Relaxed point defects in Sr3Pt2Zn (Pnma)

Each is one defect in a periodic cell, named by the atoms that it adds and removes. Nearby atoms may have rearranged, and its site needn't be the most stable one. Unless it was free, the lattice is the bulk crystal's, which may come from another functional.

One Pt vacancy (Pt23Sr36Zn12), relaxed in PBEsol:
71
Lattice="-12.0099 0 0 -12.0099 0 -12.3303 -24.0199 -13.0528 0" pbc="T T T"
Pt -38.342 -11.965 -12.156
Pt -26.347 -7.607 -12.123
Pt -26.347 -3.27 -12.123
Sr -43.503 -11.965 -11.582
Sr -31.502 -7.587 -11.595
Sr -19.492 -3.29 -11.595
Sr -35.32 -11.965 -10.863
Sr -35.328 -7.585 -10.849
Sr -23.318 -3.292 -10.849
Zn -40.466 -11.965 -10.743
Zn -28.484 -7.626 -10.71
Zn -16.475 -3.252 -10.71
Pt -29.611 -9.805 -10.085
Pt -29.594 -5.439 -10.079
Pt -17.601 -1.072 -10.085
Sr -38.363 -9.794 -9.976
Sr -14.344 -1.083 -9.976
Sr -26.388 -5.439 -9.947
Sr -32.443 -9.745 -8.632
Sr -20.433 -1.133 -8.632
Sr -20.367 -5.439 -8.522
Pt -35.599 -9.774 -8.379
Pt -23.63 -5.439 -8.387
Pt -11.579 -1.103 -8.379
Zn -34.542 -11.965 -7.802
Sr -41.2 -11.965 -7.699
Zn -22.49 -7.588 -7.746
Zn -22.49 -3.289 -7.746
Sr -29.334 -7.644 -7.631
Sr -17.324 -3.234 -7.631
Sr -37.513 -11.965 -6.875
Sr -25.532 -7.616 -6.894
Sr -13.522 -3.262 -6.894
Pt -20.338 -7.672 -6.371
Pt -20.338 -3.205 -6.371
Pt -27.696 -5.439 -5.958
Pt -27.711 -9.791 -5.929
Pt -15.701 -1.087 -5.929
Sr -34.582 -9.741 -5.416
Sr -22.514 -5.439 -5.416
Sr -10.562 -1.136 -5.416
Sr -18.706 -5.439 -4.705
Sr -30.659 -9.686 -4.609
Zn -25.532 -5.439 -4.58
Sr -18.649 -1.191 -4.609
Zn -25.561 -9.796 -4.547
Zn -13.551 -1.081 -4.547
Pt -36.406 -11.965 -3.932
Pt -24.425 -7.619 -3.927
Pt -12.415 -3.259 -3.927
Sr -27.673 -11.965 -3.785
Sr -27.633 -7.588 -3.77
Sr -15.624 -3.289 -3.77
Sr -21.657 -7.621 -2.351
Sr -9.647 -3.256 -2.351
Sr -33.705 -11.965 -2.268
Pt -30.49 -11.965 -2.284
Pt -18.416 -7.616 -2.23
Pt -18.416 -3.261 -2.23
Zn -19.557 -9.788 -1.575
Zn -19.544 -5.439 -1.615
Zn -7.547 -1.09 -1.575
Sr -24.722 -9.774 -1.46
Sr -12.707 -5.439 -1.467
Sr -12.712 -1.103 -1.46
Sr -28.532 -9.785 -0.735
Sr -16.516 -5.439 -0.71
Sr -4.512 -1.092 -0.735
Pt -21.682 -5.439 -0.207
Pt -21.676 -9.769 -0.134
Pt -9.666 -1.108 -0.134
